Relaxed structures: I41md NbAs(001) on Im-3m Ta(110)

4 cells of NbAs(001) on 6 of Ta(110), with [1-10] along [1-10]; the film is strained by +1.2% and −4.6% in the plane and +2.2% along its normal. The learned potential PET-MAD placed the film on the substrate, for up to three pairs of terminations. DFT then relaxed up to 6 Å on each side of the interface, with the rest of the substrate held and the rest of the film rigid, and the same atoms of each slab alone.

The interface (16 As, 16 Nb and 30 Ta atoms), relaxed in r2SCAN+rVV10:
62
Lattice="-3.8036 2.6896 0 -5.7054 -8.0687 0 0 0 34.56" pbc="T T F"
Ta -6.656 -5.382 6.622
Ta -7.607 -2.692 6.622
Ta -4.754 -2.692 6.622
Ta -5.705 -0.003 6.622
Ta -2.852 -0.003 6.622
Ta -3.803 2.687 6.622
Ta -8.558 -4.035 8.827
Ta -5.705 -4.035 8.827
Ta -6.656 -1.346 8.827
Ta -3.803 -1.346 8.827
Ta -4.754 1.344 8.827
Ta -1.901 1.344 8.827
Ta -6.656 -5.379 11.191
Ta -3.804 -5.379 11.191
Ta -4.755 -2.69 11.191
Ta -1.902 -2.69 11.191
Ta -2.853 0 11.191
Ta 0 0 11.191
Ta -4.755 -6.722 13.431
Ta -5.637 -3.926 13.453
Ta -1.971 1.239 13.452
Ta -2.824 -3.98 13.551
Ta -3.804 -1.344 13.63
Ta -4.783 1.292 13.551
Ta -6.657 -5.377 15.426
Ta -3.863 -5.454 15.695
Ta -9.45 -5.301 15.693
Ta -4.809 -2.763 15.994
Ta -1.902 -2.687 16.026
Ta -2.798 0.078 15.993
Nb -6.655 -5.374 17.992
Nb -7.093 -1.965 18.145
Nb -0.512 -0.715 18.144
Nb -3.802 -1.34 18.212
As -4.753 -6.719 19.021
As -5.229 -3.368 19.057
As -1.9 -2.685 19.124
As -2.376 0.688 19.057
Nb -8.325 -5.696 21.051
Nb -4.983 -5.051 21.051
Nb -5.454 -1.691 21.075
Nb -2.148 -0.988 21.075
As -6.418 -7.047 22.079
As -6.89 -3.701 22.079
As -3.561 -3.033 22.087
As -4.041 0.354 22.087
Nb -4.752 -6.719 24.061
Nb -5.227 -3.357 24.061
Nb -1.899 -2.684 24.061
Nb -2.375 0.678 24.061
As -6.654 -5.375 25.075
As -3.326 -4.703 25.075
As -3.801 -1.341 25.075
As -0.473 -0.668 25.075
Nb -6.414 -7.056 27.067
Nb -6.889 -3.694 27.067
Nb -3.561 -3.022 27.067
Nb -4.037 0.34 27.067
As -8.318 -5.712 28.055
As -4.99 -5.04 28.055
As -5.466 -1.678 28.055
As -2.138 -1.005 28.055

The strained slab of I41md NbAs(001) alone (16 As and 16 Nb atoms), relaxed in r2SCAN+rVV10:
32
Lattice="-3.8036 2.6896 0 -5.7054 -8.0687 0 0 0 23.04" pbc="T T F"
Nb -6.652 -5.367 6.573
Nb -3.323 -4.695 6.573
Nb -3.799 -1.333 6.573
Nb -0.471 -0.66 6.573
As -4.75 -6.712 7.449
As -5.225 -3.35 7.449
As -1.897 -2.678 7.449
As -2.373 0.684 7.449
Nb -8.314 -5.703 9.426
Nb -4.986 -5.031 9.426
Nb -5.461 -1.669 9.426
Nb -2.133 -0.996 9.426
As -6.412 -7.048 10.445
As -6.888 -3.686 10.445
As -3.559 -3.014 10.445
As -4.035 0.348 10.445
Nb -4.748 -6.711 12.409
Nb -5.224 -3.349 12.409
Nb -1.895 -2.677 12.409
Nb -2.371 0.685 12.409
As -6.65 -5.368 13.424
As -3.322 -4.695 13.424
As -3.797 -1.333 13.424
As -0.469 -0.661 13.424
Nb -6.41 -7.049 15.416
Nb -6.886 -3.687 15.416
Nb -3.558 -3.015 15.416
Nb -4.033 0.347 15.416
As -8.315 -5.705 16.404
As -4.987 -5.032 16.404
As -5.462 -1.67 16.404
As -2.134 -0.998 16.404
